Relaxed structures from a DFT study of the gas-phase oxidative addition Ru(acac)2(CO) + SiH4 → RuH(SiH3)(acac)2(CO); acac: acetylacetonate

They can include metastable forms and fragments. Learned potentials proposed many of the starting structures.

A free molecule (11 C, 18 H, 5 O, 1 Ru and 1 Si atoms, singlet), relaxed in ωB97X-D3(BJ):
36
pbc="F F F"
Ru 0.304 -1.216 -0.387
C -1.775 2.06 -2.344
H -2.83 2.36 -2.374
H -1.409 1.903 -3.37
H -1.173 2.87 -1.904
C -1.55 0.797 -1.545
O -0.335 0.433 -1.471
C -2.654 0.147 -0.967
H -3.63 0.606 -1.121
C -2.632 -1.047 -0.222
C -3.931 -1.595 0.321
H -3.871 -1.618 1.42
H -4.8 -1 0.016
H -4.055 -2.634 -0.021
O -1.616 -1.755 0.062
C 4.024 0.905 -0.915
H 3.916 1.067 -1.998
H 4.443 1.806 -0.45
H 4.719 0.062 -0.778
C 2.677 0.528 -0.344
O 2.181 -0.526 -0.838
C 2.108 1.35 0.655
H 2.686 2.225 0.951
C 0.896 1.145 1.323
C 0.466 2.111 2.398
H 1.149 2.965 2.496
H -0.549 2.47 2.172
H 0.416 1.572 3.357
O 0.078 0.181 1.134
C 0.799 -2.955 -0.687
O 1.091 -4.037 -0.956
H 0.224 -1.96 -1.799
Si 1.041 -2.191 1.692
H 1.58 -3.577 1.724
H -0.122 -2.149 2.608
H 2.136 -1.305 2.161

An intermediate (11 C, 18 H, 5 O, 1 Ru and 1 Si atoms, singlet), relaxed in ωB97X-D3(BJ):
36
pbc="F F F"
Ru 0.335 0.853 -0.827
C 1.663 -1.799 2.353
H 2.596 -1.292 2.644
H 1.808 -2.886 2.402
H 0.889 -1.495 3.074
C 1.261 -1.324 0.976
O 1.029 -0.082 0.89
C 1.182 -2.262 -0.075
H 1.391 -3.301 0.179
C 0.893 -1.992 -1.42
C 0.879 -3.129 -2.413
H -0.111 -3.17 -2.891
H 1.103 -4.097 -1.948
H 1.616 -2.922 -3.205
O 0.647 -0.853 -1.941
C -1.21 3.635 2.085
H -0.327 3.633 2.742
H -2.121 3.647 2.698
H -1.164 4.55 1.476
C -1.14 2.431 1.174
O -0.114 2.41 0.426
C -2.172 1.476 1.224
H -2.981 1.665 1.929
C -2.263 0.303 0.455
C -3.455 -0.608 0.635
H -4.142 -0.255 1.414
H -3.096 -1.617 0.889
H -3.994 -0.684 -0.321
O -1.428 -0.098 -0.413
C -0.357 1.729 -2.312
O -0.789 2.262 -3.228
Si 2.641 0.931 -1.785
H 2.374 0.837 -3.237
H 3.675 1.994 -1.616
H 3.21 -0.307 -1.208
H 1.672 1.82 -0.825

An intermediate (11 C, 18 H, 5 O, 1 Ru and 1 Si atoms, singlet), relaxed in ωB97X-D3(BJ):
36
pbc="F F F"
Ru 0.265 0.038 0.152
C 1.938 -3.732 1.426
H 2.492 -3.36 2.301
H 2.539 -4.491 0.909
H 1.009 -4.189 1.799
C 1.587 -2.561 0.536
O 0.858 -1.682 1.09
C 2.072 -2.539 -0.787
H 2.688 -3.385 -1.094
C 1.826 -1.555 -1.765
C 2.41 -1.732 -3.148
H 1.598 -1.682 -3.89
H 2.952 -2.68 -3.26
H 3.093 -0.895 -3.356
O 1.142 -0.495 -1.618
C -1.401 3.819 -1.113
H -0.472 4.189 -1.572
H -1.891 4.633 -0.563
H -2.059 3.485 -1.931
C -1.08 2.634 -0.233
O -0.459 1.694 -0.829
C -1.5 2.64 1.107
H -2.027 3.531 1.449
C -1.389 1.58 2.035
C -2.039 1.725 3.391
H -2.502 2.709 3.535
H -1.283 1.553 4.172
H -2.806 0.943 3.503
O -0.797 0.475 1.85
C 1.744 0.946 0.721
O 2.677 1.511 1.077
Si -2.235 -0.566 -1.205
H -3.121 -1.751 -1.343
H -2.967 0.508 -0.503
H -1.708 -0.172 -2.524
H -1.153 -1.143 -0.321
